Relaxed structures: amorphous Fe55B23Hf11Ni11

A learned potential made each cell by melting and quenching, and DFT then relaxed it at 0 K.

A cell of the glass, with its volume free (B24Fe56Hf11Ni11), relaxed in r2SCAN:
102
Lattice="10.4536 0 0 0 10.4536 0 0 0 10.4536" pbc="T T T"
Ni 10.046 5.123 0.004
Fe 4.007 2.487 0.237
Fe 6.547 2.74 0.312
Fe 8.986 3.036 0.316
B 5.18 4.4 0.563
Fe 8.338 6.79 0.618
B 1.27 8.519 0.599
Fe 7.922 0.722 0.842
Fe 9.752 9.193 0.907
B 2.283 2 1.19
B 1.361 5.171 1.159
Fe 2.707 10.25 1.42
Fe 7.239 4.833 1.504
Fe 7.415 8.749 1.543
Fe 5.494 0.831 1.618
Hf 0.11 1.085 1.604
Fe 2.664 7.114 1.617
Fe 0.173 6.945 1.828
Fe 3.157 4.176 1.916
Ni 4.856 5.859 1.932
Hf 4.899 8.631 1.979
B 6.607 6.879 2.075
Fe 5.369 3.331 2.35
Fe 9.692 4.596 2.422
B 8.619 10.215 2.416
Fe 1.136 3.166 2.59
Fe 1.008 8.963 2.732
Fe 3.473 1.859 2.895
B 9.163 8.6 2.944
Ni 8.393 6.688 3.036
Hf 7.772 2.437 3.069
Fe 1.561 5.446 3.213
Fe 6.825 10.194 3.495
B 5.476 1.6 3.568
B 1.94 7.366 3.567
B 6.874 7.927 3.587
B 3.118 8.645 3.599
Fe 6.322 5.283 3.708
Fe 3.733 6.407 4.045
Fe 4.369 10.325 3.992
Fe 9.683 10.336 4.008
Hf 1.802 0.387 4.448
Fe 10.159 2.35 4.366
B 0.398 4.36 4.419
Fe 2.305 3.259 4.636
Fe 8.772 4.584 4.629
Fe 4.935 3.376 4.66
Hf 10.285 7.269 4.711
B 8.377 1.044 5.045
B 6.862 4.004 5.35
Fe 7.489 6.593 5.3
Fe 6.37 1.177 5.353
B 3.651 4.912 5.35
Fe 2.353 8.074 5.443
Hf 5.177 8.243 5.408
Fe 1.773 5.577 5.714
Ni 3.897 1.481 5.751
Hf 8.085 9.176 5.774
Ni 5.431 5.393 6.061
Fe 8.333 2.764 6.188
Fe 0.554 9.357 6.331
Fe 9.928 1.004 6.38
Fe 0.429 3.528 6.405
Ni 9.867 5.613 6.517
Fe 1.667 1.547 6.853
Fe 3.118 3.72 6.855
Fe 5.854 2.907 6.965
Ni 7.706 4.854 7.1
B 9.658 8.118 7.307
Fe 5.427 0.386 7.439
Fe 7.754 0.697 7.429
Fe 1.13 7.256 7.434
Fe 6.815 7.144 7.491
Hf 2.897 9.719 7.495
B 9.515 9.869 7.677
Hf 3.681 6.409 7.766
B 6.022 5.416 8.024
B 0.567 0.297 8.057
Fe 3.713 1.909 8.229
Fe 1.144 4.892 8.285
B 1.826 2.874 8.399
B 9.342 4.312 8.366
Ni 5.256 8.687 8.364
Ni 10.325 2.582 8.555
Fe 9.341 6.468 8.582
Fe 7.722 2.658 8.692
B 3.067 3.938 8.941
B 5.619 1.988 8.972
Fe 5.112 4.019 9.012
Fe 0.502 8.945 9.084
Hf 8.082 8.759 9.212
Ni 9.489 0.576 9.482
Fe 7.579 4.912 9.516
Fe 6.483 0.277 9.675
Fe 1.808 1.006 9.659
Fe 4.207 0.096 9.901
Fe 1.421 6.627 9.929
Fe 3.05 8.397 9.903
Hf 5.733 6.763 10.144
Fe 3.343 5.338 10.337
B 10.062 7.486 10.27
Ni 1.506 3.443 10.446

A cell of the glass, with its volume free (B24Fe56Hf11Ni11), relaxed in r2SCAN:
102
Lattice="10.4553 0 0 0 10.4553 0 0 0 10.4553" pbc="T T T"
Fe 6.451 1.171 0.111
B 2.865 1.652 0.066
Fe 0.703 2.366 0.119
Hf 8.786 7.254 0.319
B 3.137 6.141 0.35
Fe 6.837 4.019 0.49
Ni 6.278 6.42 0.517
Fe 2.537 8.017 0.62
B 9.929 0.662 0.733
Fe 4.631 3.091 0.723
B 4.56 5.233 0.661
Fe 0.969 5.906 0.671
Fe 8.638 2.351 0.825
Fe 1.57 0.126 0.894
B 9.925 9.348 1.01
B 8.773 4.642 1.108
Fe 8.052 10.281 1.617
Ni 4.009 1.072 1.695
Fe 2.228 2.667 1.782
B 7.499 5.601 1.851
B 0.12 1.644 2.011
Fe 4.445 7.124 1.957
Fe 0.555 7.923 2.017
Fe 5.776 9.839 2.031
Fe 10.445 3.697 2.176
Fe 3.003 5.005 2.174
Fe 6.301 2.055 2.267
Fe 7.105 7.714 2.436
Fe 5.576 4.714 2.524
B 9.043 8.559 2.464
Fe 9.378 5.94 2.6
B 2.359 7.077 2.557
Hf 3.066 9.385 2.745
Fe 7.949 3.784 2.804
Ni 10.389 10.202 2.779
Ni 8.817 1.619 3.281
Fe 3.965 3.041 3.416
B 1.618 3.864 3.391
Fe 1.049 5.887 3.512
B 6.906 0.72 3.719
B 4.987 6.325 3.774
Fe 4.774 0.726 3.9
Fe 5.408 8.446 3.976
Ni 7.976 9.538 4.011
Hf 1.53 1.48 4.062
Fe 9.429 7.417 4.315
Fe 1.122 8.519 4.292
Hf 7.24 5.743 4.421
Fe 3.174 7.053 4.549
Fe 6.303 2.75 4.589
Hf 9.85 3.852 4.832
Ni 2.558 4.448 4.948
Ni 9.966 0.129 5.012
Fe 4.857 4.709 5.228
Ni 3.455 9.595 5.278
B 5.214 6.856 5.4
Fe 8.008 1.324 5.531
Fe 6.03 10.288 5.617
Ni 7.118 8.038 5.795
Hf 3.811 1.936 6.098
B 1.934 8.383 6.111
B 5.036 8.482 6.096
B 8.098 9.726 6.107
Hf 1.032 6.193 6.257
Fe 9.96 8.491 6.349
Fe 1.409 10.297 6.35
Fe 7.368 4.028 6.531
Fe 8.705 6.235 6.534
Fe 0.275 2.008 6.642
Fe 1.885 3.663 6.971
B 8.654 2.398 7.122
Fe 3.656 5.457 7.23
Fe 6.138 6.306 7.203
Fe 9.316 0.262 7.363
Ni 5.294 3.458 7.407
Fe 3.449 7.902 7.354
Fe 9.701 4.239 7.483
Ni 4.026 10.32 7.507
B 1.233 8.278 7.748
Hf 6.713 0.856 7.969
Fe 5.768 8.731 8
Fe 8.154 8.343 8.124
B 10.268 9.18 8.239
B 0.903 5 8.461
Fe 10.171 6.796 8.5
B 0.71 3.198 8.607
Hf 1.549 0.783 8.677
Fe 7.638 3.285 8.824
Fe 7.929 5.618 8.766
Fe 4.203 1.805 8.922
Fe 9.483 1.96 8.995
Fe 2.11 6.74 9.008
Fe 5.462 4.937 9.154
B 6.629 7.194 9.158
B 5.793 2.835 9.4
Fe 4.498 7.124 9.508
Hf 2.763 4.023 9.65
Fe 8.956 10.061 9.716
Fe 0.696 8.649 9.946
Fe 9.906 4.394 9.955
Hf 4.101 9.879 10.083
Fe 6.643 9.036 10.285
